Relaxed structures from a DFT study of a Ge vacancy near the interface of pseudomorphic Si0.5Ge0.5 on Si(001)

They can include metastable forms and reference structures, such as a clean host or a free molecule. Learned potentials proposed many of the starting structures, and made any amorphous part.

A periodic cell (Ge59Si180, charge -3, net moment 1 μB), relaxed in r2SCAN:
239
Lattice="12.174 0 0 0 12.174 0 0 0 33.1968" pbc="T T T"
Ge 7.908 0.595 0.712
Si 11.588 1.818 0.696
Si 6.672 4.266 0.69
Ge 10.342 5.47 0.688
Ge 1.832 6.67 0.735
Si 5.465 7.964 0.704
Ge 9.117 9.161 0.719
Ge 0.628 10.313 0.72
Si 4.268 11.572 0.744
Si 3.044 3.023 0.75
Ge 0.023 0.021 2.135
Si 3.652 1.207 2.131
Ge 7.25 2.454 2.13
Ge 10.995 3.628 2.123
Si 2.415 4.818 2.134
Ge 6.073 6.111 2.072
Si 1.23 8.498 2.143
Si 4.895 9.761 2.114
Si 8.482 10.959 2.146
Ge 9.781 7.315 2.151
Si 1.865 0.613 3.536
Si 5.444 1.791 3.538
Ge 9.125 3.044 3.546
Si 0.629 4.258 3.542
Ge 4.231 5.477 3.524
Ge 7.893 6.732 3.55
Si 11.635 7.88 3.533
Ge 3.063 9.146 3.528
Si 6.684 10.359 3.529
Ge 10.315 11.556 3.532
Si 0.026 6.069 4.905
Si 3.651 7.306 4.93
Si 7.286 8.565 4.926
Ge 10.991 9.695 4.926
Si 2.47 10.997 4.922
Si 6.081 12.168 4.916
Ge 9.724 1.214 5.015
Ge 1.225 2.425 4.964
Ge 4.87 3.62 4.967
Ge 8.496 4.88 4.986
Si 7.843 0.617 6.348
Ge 1.845 6.655 6.337
Ge 5.476 7.905 6.328
Ge 0.648 10.41 6.346
Si 4.268 11.596 6.295
Si 11.578 1.818 6.398
Si 3.044 3.052 6.384
Si 6.695 4.215 6.384
Ge 10.396 5.487 6.362
Ge 9.121 9.101 6.354
Si 10.977 3.636 7.736
Ge 4.854 9.788 7.735
Si 0.011 0.022 7.79
Ge 3.655 1.21 7.765
Si 7.283 2.414 7.751
Si 2.449 4.835 7.771
Ge 6.086 6.043 7.787
Si 9.724 7.284 7.782
Ge 1.198 8.517 7.763
Ge 8.57 11.009 7.755
Ge 9.175 2.93 9.126
Si 1.796 0.665 9.175
Si 5.488 1.865 9.162
Ge 0.622 4.192 9.182
Si 4.231 5.432 9.172
Si 7.938 6.669 9.156
Ge 11.525 7.901 9.222
Ge 3.022 9.172 9.208
Ge 6.717 10.383 9.174
Si 10.384 11.618 9.18
Ge 8.537 4.817 10.524
Si 2.395 11.045 10.544
Ge 6.205 0.101 10.606
Si 0.975 2.312 10.638
Si 4.761 3.612 10.562
Si 0.01 6.036 10.575
Ge 3.646 7.266 10.591
Ge 7.332 8.494 10.575
Si 10.934 9.795 10.553
Ge 10.189 1.309 10.708
Si 2.892 3.016 11.918
Ge 6.65 4.184 11.945
Ge 4.248 11.644 11.937
Si 8.129 0.667 11.963
Ge 10.425 5.276 12.001
Si 1.786 6.668 11.97
Si 5.493 7.884 11.965
Si 9.163 9.154 11.963
Ge 0.534 10.566 11.975
Si 12.011 0.361 13.275
Si 3.611 1.283 13.342
Ge 11.096 3.21 13.301
Ge 9.727 7.245 13.324
Ge 1.181 8.578 13.3
Ge 4.887 9.745 13.32
Si 8.6 10.989 13.34
Si 7.379 2.401 13.37
Si 2.386 4.845 13.353
Ge 6.057 6.06 13.394
Ge 1.755 0.638 14.691
Ge 5.483 1.837 14.734
Si 9.164 3.066 14.747
Si 0.571 4.24 14.723
Ge 6.75 10.394 14.733
Si 10.398 11.601 14.724
Si 4.194 5.443 14.761
Si 7.919 6.651 14.764
Ge 11.537 7.951 14.777
Ge 3.046 9.094 14.761
Si 8.529 4.85 16.138
Si 6.075 0.01 16.166
Ge 9.701 1.216 16.154
Ge 1.235 2.483 16.183
Si 4.869 3.671 16.151
Ge 0.008 6.06 16.154
Si 3.644 7.254 16.159
Ge 7.322 8.496 16.152
Si 10.942 9.804 16.15
Ge 2.416 10.976 16.157
Si 11.554 1.834 17.549
Si 6.698 4.272 17.509
Si 10.323 5.466 17.536
Si 5.454 7.894 17.526
Si 9.156 9.15 17.539
Si 0.577 10.353 17.545
Si 4.272 11.574 17.538
Si 7.874 0.601 17.556
Si 3.087 3.06 17.56
Si 1.841 6.694 17.553
Si 12.164 0.009 18.907
Si 3.665 1.221 18.909
Si 7.289 2.446 18.894
Si 10.943 3.653 18.909
Si 2.449 4.874 18.918
Si 6.086 6.084 18.895
Si 9.745 7.307 18.892
Si 1.211 8.525 18.897
Si 4.862 9.732 18.888
Si 8.507 10.954 18.908
Si 1.826 0.612 20.261
Si 5.48 1.834 20.276
Si 9.117 3.045 20.265
Si 0.606 4.263 20.262
Si 4.269 5.484 20.277
Si 7.913 6.702 20.255
Si 11.566 7.908 20.264
Si 3.037 9.138 20.26
Si 6.686 10.335 20.265
Si 10.337 11.57 20.266
Si 9.729 1.22 21.63
Si 1.214 2.437 21.625
Si 4.868 3.656 21.639
Si 8.516 4.875 21.624
Si 0.001 6.086 21.63
Si 3.651 7.313 21.628
Si 7.301 8.517 21.631
Si 10.951 9.738 21.622
Si 2.433 10.962 21.626
Si 6.086 12.171 21.625
Si 7.909 0.605 22.993
Si 11.561 1.828 22.988
Si 3.038 3.047 22.992
Si 6.696 4.265 22.996
Si 10.345 5.479 22.988
Si 1.826 6.699 22.99
Si 5.475 7.914 22.994
Si 9.129 9.129 22.99
Si 0.604 10.35 22.986
Si 4.259 11.568 22.989
Si 12.169 0.001 24.351
Si 3.65 1.22 24.352
Si 7.303 2.434 24.354
Si 10.953 3.653 24.353
Si 2.432 4.872 24.354
Si 6.084 6.088 24.358
Si 9.738 7.303 24.354
Si 1.213 8.525 24.351
Si 4.868 9.742 24.353
Si 8.52 10.954 24.355
Si 1.823 0.613 25.713
Si 5.476 1.827 25.715
Si 9.13 3.041 25.718
Si 0.605 4.266 25.717
Si 4.258 5.477 25.718
Si 7.913 6.694 25.719
Si 11.563 7.915 25.718
Si 3.041 9.133 25.713
Si 6.694 10.346 25.717
Si 10.345 11.565 25.718
Si 6.084 0 27.077
Si 9.738 1.216 27.083
Si 1.216 2.439 27.077
Si 4.869 3.65 27.08
Si 8.52 4.866 27.081
Si 12.171 6.09 27.083
Si 3.647 7.305 27.075
Si 7.302 8.52 27.081
Si 10.954 9.741 27.083
Si 2.433 10.96 27.074
Si 7.908 0.608 28.441
Si 11.568 1.827 28.442
Si 3.043 3.046 28.442
Si 6.695 4.255 28.445
Si 10.346 5.476 28.444
Si 1.825 6.7 28.444
Si 5.473 7.907 28.437
Si 9.125 9.132 28.445
Si 0.61 10.354 28.439
Si 4.258 11.566 28.438
Si 0.01 0.005 29.807
Si 3.649 1.218 29.804
Si 7.298 2.427 29.812
Si 10.959 3.65 29.808
Si 2.438 4.874 29.806
Si 6.079 6.081 29.804
Si 9.73 7.301 29.805
Si 1.218 8.531 29.803
Si 4.867 9.735 29.793
Si 8.518 10.96 29.808
Si 1.836 0.607 31.181
Si 5.465 1.827 31.177
Si 9.13 3.035 31.167
Si 0.618 4.254 31.168
Si 4.259 5.479 31.18
Si 7.899 6.694 31.168
Si 11.561 7.917 31.155
Si 3.048 9.134 31.167
Si 6.684 10.348 31.161
Si 10.355 11.573 31.16
Si 9.766 1.22 32.533
Si 1.236 2.435 32.547
Si 8.485 4.853 32.517
Si 0.004 6.09 32.501
Si 3.668 7.318 32.533
Si 7.279 8.522 32.523
Si 10.957 9.745 32.51
Si 2.473 10.959 32.541
Si 6.057 12.163 32.527
Si 4.846 3.646 32.55

A periodic cell (Ge59Si180, charge -2), relaxed in r2SCAN:
239
Lattice="12.174 0 0 0 12.174 0 0 0 33.1968" pbc="T T T"
Ge 7.912 0.577 0.72
Si 11.593 1.797 0.703
Si 6.678 4.246 0.699
Ge 10.351 5.451 0.696
Ge 1.842 6.647 0.749
Si 5.472 7.943 0.719
Ge 9.125 9.14 0.732
Ge 0.632 10.287 0.735
Si 3.047 3.002 0.758
Si 4.27 11.548 0.758
Si 3.654 1.185 2.143
Ge 7.254 2.433 2.14
Ge 11.001 3.606 2.13
Ge 6.082 6.086 2.088
Si 4.892 9.733 2.135
Ge 0.026 12.173 2.144
Si 2.425 4.791 2.151
Ge 9.793 7.291 2.165
Si 1.233 8.468 2.163
Si 8.487 10.939 2.155
Si 1.867 0.583 3.55
Si 5.448 1.767 3.549
Ge 4.246 5.441 3.544
Si 6.69 10.334 3.539
Ge 10.323 11.527 3.545
Ge 9.134 3.011 3.557
Si 0.632 4.226 3.555
Ge 7.911 6.692 3.566
Si 11.643 7.844 3.563
Ge 3.061 9.105 3.559
Si 0.029 6.021 4.938
Si 7.294 8.53 4.924
Ge 11 9.669 4.945
Si 2.467 10.968 4.943
Si 6.085 12.145 4.926
Ge 9.734 1.183 5.031
Ge 1.227 2.395 4.98
Ge 4.886 3.586 4.997
Ge 8.514 4.835 5.011
Si 3.646 7.252 4.962
Ge 5.488 7.865 6.324
Si 4.274 11.567 6.305
Si 7.851 0.587 6.358
Si 11.586 1.776 6.423
Si 3.045 3.025 6.399
Si 6.723 4.167 6.42
Ge 10.411 5.416 6.411
Ge 1.841 6.585 6.385
Ge 9.125 9.055 6.357
Ge 0.649 10.383 6.381
Ge 4.861 9.744 7.724
Ge 8.557 10.963 7.746
Si 0.014 0.001 7.839
Ge 3.663 1.188 7.765
Si 7.325 2.363 7.802
Si 11.009 3.562 7.813
Si 2.434 4.755 7.845
Ge 6.095 6.013 7.791
Si 9.729 7.237 7.787
Ge 1.204 8.472 7.775
Si 1.838 0.614 9.2
Si 5.491 1.84 9.163
Ge 9.217 2.869 9.225
Si 4.247 5.411 9.178
Si 7.944 6.636 9.164
Ge 11.532 7.834 9.221
Ge 3.043 9.123 9.197
Ge 6.707 10.342 9.172
Si 10.363 11.526 9.181
Ge 0.628 4.058 9.324
Si 2.39 10.971 10.529
Ge 6.111 0.045 10.591
Si 4.836 3.618 10.556
Ge 8.56 4.797 10.55
Si 0.043 5.996 10.598
Ge 3.66 7.242 10.595
Ge 7.335 8.463 10.58
Si 10.945 9.722 10.551
Ge 9.989 1.077 10.809
Si 1.155 2.17 10.841
Ge 0.482 10.68 11.925
Ge 4.191 11.631 11.948
Si 7.962 0.579 11.988
Si 3.035 3.055 11.957
Ge 6.68 4.189 11.965
Ge 10.439 5.284 12.005
Si 1.789 6.716 11.981
Si 5.492 7.883 11.971
Si 9.16 9.133 11.961
Si 11.892 0.9 12.682
Ge 9.732 7.242 13.343
Ge 1.155 8.667 13.273
Ge 4.877 9.748 13.322
Si 3.641 1.296 13.374
Si 7.367 2.392 13.379
Ge 11.078 3.302 13.406
Si 2.408 4.886 13.358
Ge 6.063 6.068 13.402
Si 8.58 10.959 13.357
Ge 1.611 0.734 14.496
Si 10.463 11.785 14.502
Ge 6.733 10.39 14.745
Ge 5.494 1.847 14.762
Si 9.129 3.077 14.775
Si 0.609 4.293 14.753
Si 4.199 5.478 14.774
Si 7.914 6.671 14.773
Ge 11.535 8.018 14.764
Ge 3.019 9.139 14.751
Si 10.945 9.955 16.021
Ge 2.353 11.083 16.049
Ge 9.705 1.211 16.128
Si 8.518 4.879 16.145
Ge 0.006 6.126 16.146
Si 6.08 0.019 16.175
Ge 1.244 2.489 16.159
Si 4.864 3.693 16.157
Si 3.635 7.3 16.152
Ge 7.317 8.515 16.161
Si 7.881 0.62 17.549
Si 11.55 1.864 17.523
Si 6.69 4.297 17.514
Si 10.325 5.502 17.523
Si 1.839 6.731 17.55
Si 5.444 7.924 17.526
Si 9.185 9.227 17.469
Si 0.561 10.411 17.482
Si 4.225 11.615 17.485
Si 3.076 3.082 17.554
Si 9.752 7.37 18.846
Si 12.159 0.041 18.883
Si 3.66 1.244 18.898
Si 7.29 2.466 18.887
Si 10.943 3.68 18.89
Si 2.444 4.901 18.907
Si 6.078 6.114 18.892
Si 1.198 8.581 18.859
Si 4.834 9.777 18.856
Si 8.51 10.978 18.895
Si 1.819 0.635 20.247
Si 0.602 4.286 20.25
Si 7.921 6.746 20.224
Si 11.566 7.943 20.238
Si 3.023 9.169 20.238
Si 6.672 10.364 20.236
Si 5.478 1.852 20.265
Si 9.119 3.072 20.252
Si 4.263 5.506 20.272
Si 10.339 11.596 20.253
Si 6.086 0.017 21.614
Si 9.729 1.243 21.619
Si 1.212 2.458 21.615
Si 4.866 3.674 21.63
Si 8.518 4.91 21.6
Si 12.171 6.115 21.61
Si 3.642 7.341 21.612
Si 7.291 8.546 21.609
Si 10.95 9.763 21.61
Si 2.427 10.985 21.616
Si 7.91 0.622 22.983
Si 11.561 1.845 22.98
Si 3.037 3.062 22.985
Si 6.699 4.287 22.978
Si 10.345 5.5 22.974
Si 1.822 6.718 22.979
Si 5.471 7.933 22.979
Si 9.123 9.149 22.974
Si 0.602 10.366 22.979
Si 4.258 11.583 22.979
Si 12.168 0.016 24.346
Si 3.649 1.233 24.345
Si 7.305 2.453 24.342
Si 10.953 3.671 24.343
Si 2.429 4.888 24.346
Si 6.081 6.104 24.346
Si 9.733 7.321 24.343
Si 1.211 8.539 24.346
Si 4.867 9.756 24.345
Si 8.52 10.969 24.348
Si 1.825 0.62 25.709
Si 5.479 1.837 25.707
Si 9.132 3.051 25.711
Si 0.605 4.275 25.71
Si 4.258 5.485 25.711
Si 7.911 6.703 25.711
Si 11.56 7.924 25.712
Si 3.041 9.14 25.708
Si 6.694 10.354 25.711
Si 10.346 11.573 25.714
Si 6.086 0.007 27.073
Si 9.739 1.224 27.08
Si 1.217 2.446 27.074
Si 4.87 3.656 27.076
Si 8.52 4.872 27.078
Si 12.17 6.097 27.08
Si 3.648 7.31 27.072
Si 7.303 8.526 27.077
Si 10.954 9.746 27.081
Si 2.434 10.965 27.072
Si 7.911 0.607 28.442
Si 11.571 1.826 28.442
Si 3.046 3.044 28.441
Si 6.696 4.254 28.445
Si 10.347 5.476 28.444
Si 1.827 6.699 28.443
Si 5.476 7.905 28.436
Si 9.127 9.131 28.446
Si 0.614 10.351 28.439
Si 4.261 11.565 28.437
Si 0.013 0 29.808
Si 3.651 1.213 29.805
Si 7.299 2.424 29.815
Si 10.961 3.647 29.81
Si 2.441 4.87 29.807
Si 6.081 6.078 29.806
Si 9.732 7.299 29.809
Si 1.221 8.527 29.807
Si 4.87 9.731 29.796
Si 8.52 10.957 29.811
Si 1.84 0.594 31.185
Si 5.468 1.814 31.182
Si 9.134 3.026 31.171
Si 0.623 4.244 31.17
Si 4.263 5.468 31.185
Si 7.902 6.685 31.173
Si 11.567 7.906 31.162
Si 3.054 9.122 31.173
Si 6.688 10.337 31.167
Si 10.36 11.561 31.165
Si 9.768 1.207 32.538
Si 8.49 4.842 32.524
Si 0.013 6.076 32.509
Si 3.673 7.304 32.544
Si 7.283 8.509 32.534
Si 10.961 9.731 32.52
Si 6.058 12.148 32.538
Si 1.238 2.421 32.551
Si 4.849 3.633 32.557
Si 2.474 10.942 32.551

A periodic cell (Ge59Si180, charge -1, net moment 1 μB), relaxed in r2SCAN:
239
Lattice="12.174 0 0 0 12.174 0 0 0 33.1968" pbc="T T T"
Ge 7.909 0.595 0.709
Si 11.588 1.817 0.695
Si 3.043 3.023 0.747
Si 6.672 4.265 0.688
Ge 10.342 5.47 0.685
Ge 1.833 6.67 0.731
Si 5.465 7.963 0.699
Ge 9.118 9.16 0.716
Ge 0.629 10.311 0.717
Si 4.268 11.571 0.74
Ge 0.023 0.019 2.13
Si 3.651 1.206 2.125
Ge 7.252 2.454 2.124
Ge 10.995 3.628 2.119
Si 2.415 4.819 2.129
Ge 6.073 6.111 2.067
Ge 9.781 7.316 2.147
Si 1.23 8.496 2.14
Si 4.894 9.759 2.109
Si 8.482 10.958 2.141
Si 1.864 0.609 3.531
Si 5.444 1.791 3.528
Ge 9.125 3.045 3.541
Si 0.628 4.258 3.536
Ge 4.232 5.478 3.518
Ge 7.892 6.732 3.545
Si 11.635 7.879 3.53
Ge 3.063 9.143 3.524
Si 6.683 10.356 3.523
Ge 10.316 11.555 3.526
Si 0.026 6.068 4.902
Si 3.652 7.305 4.926
Si 7.281 8.563 4.923
Ge 10.989 9.694 4.921
Si 2.467 10.993 4.919
Si 6.075 12.166 4.904
Ge 9.723 1.212 5.006
Ge 1.225 2.425 4.955
Ge 4.874 3.621 4.954
Ge 8.496 4.881 4.982
Si 7.837 0.613 6.33
Ge 1.845 6.656 6.331
Ge 5.473 7.904 6.329
Ge 9.119 9.096 6.344
Ge 0.643 10.407 6.344
Si 4.267 11.593 6.289
Si 11.577 1.816 6.386
Si 3.048 3.054 6.367
Si 6.693 4.216 6.376
Ge 10.396 5.488 6.36
Ge 3.658 1.216 7.747
Si 7.275 2.406 7.732
Si 10.981 3.634 7.728
Ge 4.845 9.787 7.736
Ge 8.554 11.004 7.735
Si 0.006 0.023 7.783
Si 2.462 4.837 7.755
Ge 6.089 6.041 7.786
Si 9.725 7.286 7.782
Ge 1.197 8.514 7.762
Ge 9.165 2.926 9.1
Si 1.801 0.675 9.153
Si 5.485 1.863 9.151
Ge 0.634 4.197 9.162
Si 4.233 5.438 9.168
Si 7.944 6.664 9.156
Ge 11.525 7.904 9.227
Ge 3.011 9.179 9.211
Ge 6.713 10.374 9.168
Si 10.365 11.61 9.155
Ge 8.534 4.793 10.516
Si 2.389 11.07 10.538
Ge 6.187 0.092 10.592
Si 1.015 2.331 10.618
Si 4.774 3.616 10.55
Si 0.027 6.03 10.57
Ge 3.645 7.275 10.588
Ge 7.331 8.486 10.573
Si 10.917 9.805 10.552
Ge 10.133 1.288 10.674
Si 8.108 0.634 11.949
Si 2.909 3.042 11.911
Ge 6.654 4.176 11.946
Ge 4.238 11.653 11.938
Ge 10.454 5.189 11.967
Si 1.776 6.717 11.97
Si 5.491 7.885 11.965
Si 9.17 9.109 11.962
Ge 0.493 10.673 11.952
Si 3.614 1.303 13.339
Si 2.393 4.877 13.346
Ge 9.748 7.179 13.328
Ge 1.157 8.653 13.299
Ge 4.883 9.751 13.316
Si 8.594 10.958 13.335
Si 11.981 0.481 13.354
Si 7.371 2.376 13.36
Ge 11.117 3.152 13.405
Ge 6.06 6.056 13.39
Ge 1.774 0.674 14.717
Ge 5.481 1.836 14.741
Si 0.623 4.229 14.749
Ge 6.744 10.389 14.737
Si 10.363 11.62 14.736
Si 9.133 3.02 14.773
Si 4.199 5.451 14.763
Si 7.921 6.637 14.762
Ge 11.537 7.953 14.77
Ge 3.041 9.109 14.756
Si 8.537 4.846 16.14
Ge 7.324 8.491 16.148
Si 10.944 9.808 16.145
Si 6.072 0.007 16.169
Ge 9.678 1.201 16.203
Ge 1.259 2.49 16.232
Si 4.872 3.675 16.153
Ge 0.004 6.063 16.153
Si 3.641 7.263 16.153
Ge 2.408 10.978 16.16
Si 6.702 4.268 17.511
Si 10.325 5.466 17.54
Si 1.844 6.69 17.55
Si 5.454 7.896 17.523
Si 9.152 9.158 17.535
Si 0.572 10.356 17.547
Si 4.266 11.58 17.541
Si 7.85 0.594 17.586
Si 11.552 1.836 17.565
Si 3.111 3.067 17.59
Si 12.163 0.009 18.916
Si 3.672 1.219 18.926
Si 7.282 2.45 18.91
Si 10.943 3.657 18.919
Si 2.454 4.882 18.93
Si 6.089 6.087 18.893
Si 9.746 7.314 18.888
Si 1.208 8.523 18.894
Si 4.859 9.732 18.887
Si 8.501 10.948 18.922
Si 1.826 0.612 20.268
Si 5.48 1.834 20.294
Si 9.116 3.048 20.273
Si 0.608 4.265 20.268
Si 4.276 5.489 20.284
Si 7.914 6.707 20.253
Si 11.565 7.909 20.264
Si 3.036 9.135 20.258
Si 6.678 10.333 20.272
Si 10.334 11.57 20.273
Si 9.729 1.221 21.635
Si 1.214 2.438 21.63
Si 4.867 3.66 21.648
Si 8.516 4.881 21.626
Si 0.001 6.089 21.633
Si 3.654 7.316 21.632
Si 7.298 8.517 21.635
Si 10.952 9.739 21.626
Si 2.433 10.959 21.628
Si 6.088 12.169 21.635
Si 7.91 0.605 23
Si 11.56 1.829 22.991
Si 3.036 3.049 22.998
Si 6.697 4.269 22.999
Si 10.345 5.481 22.991
Si 1.827 6.7 22.993
Si 5.476 7.915 23
Si 9.128 9.13 22.992
Si 0.604 10.349 22.989
Si 4.258 11.567 22.993
Si 12.17 0.002 24.353
Si 3.649 1.22 24.354
Si 7.304 2.436 24.356
Si 10.953 3.655 24.355
Si 2.43 4.874 24.358
Si 6.083 6.09 24.363
Si 9.737 7.305 24.357
Si 1.214 8.525 24.354
Si 4.869 9.743 24.358
Si 8.522 10.954 24.359
Si 1.823 0.613 25.715
Si 5.476 1.828 25.715
Si 9.13 3.042 25.719
Si 0.604 4.267 25.718
Si 4.257 5.477 25.721
Si 7.913 6.696 25.721
Si 11.563 7.916 25.719
Si 3.041 9.133 25.715
Si 6.694 10.347 25.72
Si 10.347 11.566 25.72
Si 6.085 0.001 27.078
Si 9.739 1.218 27.084
Si 1.216 2.44 27.078
Si 4.869 3.65 27.081
Si 8.521 4.867 27.083
Si 12.17 6.091 27.084
Si 3.647 7.305 27.077
Si 7.303 8.521 27.082
Si 10.954 9.741 27.084
Si 2.433 10.961 27.075
Si 7.909 0.609 28.442
Si 11.569 1.828 28.443
Si 3.043 3.046 28.442
Si 6.695 4.255 28.446
Si 10.345 5.477 28.446
Si 1.825 6.7 28.445
Si 5.474 7.907 28.437
Si 9.126 9.133 28.446
Si 0.611 10.353 28.439
Si 4.258 11.567 28.438
Si 0.012 0.004 29.806
Si 3.65 1.218 29.803
Si 7.299 2.428 29.812
Si 10.959 3.651 29.808
Si 2.438 4.873 29.805
Si 6.079 6.081 29.803
Si 9.73 7.303 29.805
Si 1.218 8.531 29.803
Si 4.868 9.735 29.792
Si 8.519 10.962 29.808
Si 1.837 0.606 31.179
Si 5.465 1.826 31.175
Si 9.131 3.035 31.167
Si 0.618 4.254 31.166
Si 4.259 5.478 31.178
Si 7.899 6.694 31.166
Si 11.561 7.917 31.155
Si 3.049 9.133 31.164
Si 6.685 10.348 31.159
Si 10.357 11.572 31.158
Si 9.767 1.219 32.531
Si 1.235 2.434 32.544
Si 4.846 3.646 32.548
Si 8.486 4.854 32.516
Si 0.005 6.09 32.499
Si 3.668 7.317 32.53
Si 7.28 8.523 32.521
Si 10.958 9.745 32.51
Si 2.473 10.957 32.539
Si 6.058 12.164 32.525
